Relaxed surfaces of La2PdNi (Amm2)

Miller indices refer to the conventional cell with roughly a = 4.5 Å, b = 3.9 Å, c = 10.9 Å. A slab's termination, or an adsorbate's site, needn't be the most stable one. Unless it was free, the lattice is the bulk crystal's, which may come from another functional.

A (001) slab (4 La, 2 Ni and 2 Pd atoms), relaxed in RPBE with the first 4 atoms held:
8
Lattice="3.9855 0 0 0 4.6037 0 0 0 24.189" pbc="T T F"
La 0 0 6.594
Ni 1.993 2.302 7.339
Pd 1.993 0 8.964
La 0 2.302 9.57
La 1.993 0 12.143
Ni 0 2.302 12.793
Pd 0 0 14.482
La 1.993 2.302 15.081

A (001) slab with N added as an adsorbate (8 La, 1 N, 4 Ni and 4 Pd atoms), relaxed in RPBE with the first 8 atoms held:
17
Lattice="3.9855 4.6037 0 -3.9855 4.6037 0 0 0 24.189" pbc="T T F"
La -1.993 2.302 6.659
La 1.993 2.302 6.659
Pd 0 0 7.251
Pd 0 4.604 7.251
Ni 0 2.302 9.004
Ni 0 6.905 9.004
La -1.993 4.604 9.57
La 1.993 4.604 9.57
La -0.013 2.293 12.134
La 0.014 6.897 12.134
Pd -1.993 4.616 12.683
Pd 1.993 4.612 12.803
Ni 1.993 2.34 14.243
Ni 1.993 6.769 14.322
La -3.865 4.627 15.312
La -0.12 4.627 15.312
N -1.993 3.429 15.641

A (001) slab with N added as an adsorbate (8 La, 1 N, 4 Ni and 4 Pd atoms), relaxed in RPBE with the first 8 atoms held:
17
Lattice="3.9855 4.6037 0 -3.9855 4.6037 0 0 0 24.189" pbc="T T F"
La -1.993 2.302 6.659
La 1.993 2.302 6.659
Pd 0 0 7.251
Pd 0 4.604 7.251
Ni 0 2.302 9.004
Ni 0 6.905 9.004
La -1.993 4.604 9.57
La 1.993 4.604 9.57
La 0 2.302 12.199
La 0 6.906 12.182
Pd -1.992 4.604 12.795
Pd 1.992 4.604 12.795
Ni -1.938 2.303 14.405
Ni 1.938 2.303 14.405
N 0 2.302 14.839
La 0 0.03 15.252
La 0 4.574 15.254
